Relaxed structures: Fm-3m MgO(100) on F-43m AlAs(110)

8 cells of MgO(100) on 3 of AlAs(110), with [011] along [001]; the film is strained by +1.6% and −4.2% in the plane and +0.9% along its normal. The learned potential PET-MAD placed the film on the substrate, for up to three pairs of terminations. DFT then relaxed up to 6 Å on each side of the interface, with the rest of the substrate held and the rest of the film rigid, and the same atoms of each slab alone.

The strained slab of Fm-3m MgO(100) alone (72 Mg and 72 O atoms), relaxed in r2SCAN+rVV10:
144
Lattice="0 5.6672 0 -12.0219 0 0 0 0 30.24" pbc="T T F"
O -10.514 0.333 6.64
O -7.509 0.333 6.64
O -4.503 0.333 6.64
O -1.498 0.333 6.64
O -10.514 3.166 6.64
O -7.509 3.166 6.64
O -4.503 3.166 6.64
O -1.498 3.166 6.64
Mg -12.017 1.749 6.679
Mg -9.012 1.749 6.679
Mg -6.006 1.75 6.679
Mg -3.001 1.749 6.679
Mg -12.017 4.583 6.679
Mg -9.012 4.583 6.679
Mg -6.006 4.583 6.679
Mg -3.001 4.583 6.679
Mg -10.514 0.333 8.775
Mg -7.509 0.333 8.775
Mg -4.503 0.333 8.775
Mg -1.498 0.333 8.775
O -12.017 1.749 8.781
O -9.012 1.749 8.781
O -6.006 1.749 8.781
O -3.001 1.749 8.781
Mg -10.514 3.166 8.775
Mg -7.509 3.166 8.775
Mg -4.503 3.166 8.775
Mg -1.498 3.166 8.775
O -12.017 4.583 8.781
O -9.012 4.583 8.781
O -6.006 4.583 8.781
O -3.001 4.583 8.781
O -10.514 0.333 10.894
O -7.509 0.333 10.894
O -4.503 0.333 10.894
O -1.498 0.333 10.894
Mg -12.017 1.749 10.895
Mg -9.011 1.749 10.894
Mg -6.006 1.749 10.895
Mg -3 1.749 10.895
O -10.514 3.166 10.894
O -7.509 3.166 10.894
O -4.503 3.166 10.894
O -1.498 3.166 10.894
Mg -12.017 4.583 10.895
Mg -9.011 4.583 10.894
Mg -6.006 4.583 10.895
Mg -3 4.583 10.894
Mg -10.514 0.333 13.01
Mg -7.509 0.333 13.01
Mg -4.503 0.333 13.01
Mg -1.498 0.333 13.01
O -12.017 1.749 13.01
O -9.011 1.749 13.01
O -6.006 1.749 13.01
O -3 1.749 13.01
Mg -10.514 3.166 13.01
Mg -7.509 3.166 13.01
Mg -4.503 3.166 13.01
Mg -1.498 3.166 13.01
O -12.017 4.583 13.01
O -9.011 4.583 13.01
O -6.006 4.583 13.01
O -3 4.583 13.01
O -10.514 0.333 15.12
O -7.509 0.333 15.12
O -4.503 0.333 15.12
O -1.498 0.333 15.12
Mg -12.017 1.749 15.12
Mg -9.011 1.749 15.12
Mg -6.006 1.749 15.12
Mg -3 1.749 15.12
O -10.514 3.166 15.12
O -7.509 3.166 15.12
O -4.503 3.166 15.12
O -1.498 3.166 15.12
Mg -12.017 4.583 15.12
Mg -9.011 4.583 15.12
Mg -6.006 4.583 15.12
Mg -3 4.583 15.12
Mg -10.514 0.333 17.23
Mg -7.509 0.333 17.23
Mg -4.503 0.333 17.23
Mg -1.498 0.333 17.23
O -12.017 1.749 17.23
O -9.011 1.749 17.23
O -6.006 1.749 17.23
O -3 1.749 17.23
Mg -10.514 3.166 17.23
Mg -7.509 3.166 17.23
Mg -4.503 3.166 17.23
Mg -1.498 3.166 17.23
O -12.017 4.583 17.23
O -9.011 4.583 17.23
O -6.006 4.583 17.23
O -3 4.583 17.23
O -10.515 0.332 19.325
O -7.51 0.332 19.325
O -4.505 0.332 19.325
O -1.499 0.332 19.325
Mg -12.019 1.749 19.343
Mg -9.013 1.749 19.343
Mg -6.008 1.749 19.343
Mg -3.002 1.749 19.343
O -10.515 3.166 19.325
O -7.51 3.166 19.325
O -4.505 3.166 19.325
O -1.499 3.166 19.325
Mg -12.019 4.583 19.343
Mg -9.013 4.583 19.343
Mg -6.008 4.583 19.343
Mg -3.002 4.583 19.343
Mg -10.517 0.332 21.449
Mg -7.511 0.332 21.449
Mg -4.506 0.332 21.449
Mg -1.5 0.332 21.449
O -12.019 1.749 21.431
O -9.014 1.749 21.431
O -6.008 1.749 21.431
O -3.003 1.749 21.431
Mg -10.517 3.166 21.449
Mg -7.511 3.166 21.449
Mg -4.506 3.166 21.449
Mg -1.5 3.166 21.449
O -12.019 4.583 21.431
O -9.014 4.583 21.431
O -6.008 4.583 21.431
O -3.003 4.583 21.431
O -10.516 0.333 23.564
O -7.511 0.333 23.564
O -4.505 0.333 23.564
O -1.5 0.333 23.564
Mg -12.019 1.75 23.551
Mg -9.014 1.75 23.551
Mg -6.009 1.75 23.551
Mg -3.003 1.75 23.551
O -10.516 3.167 23.564
O -7.511 3.167 23.564
O -4.505 3.167 23.564
O -1.5 3.167 23.564
Mg -12.019 4.583 23.551
Mg -9.014 4.583 23.551
Mg -6.009 4.583 23.551
Mg -3.003 4.583 23.551
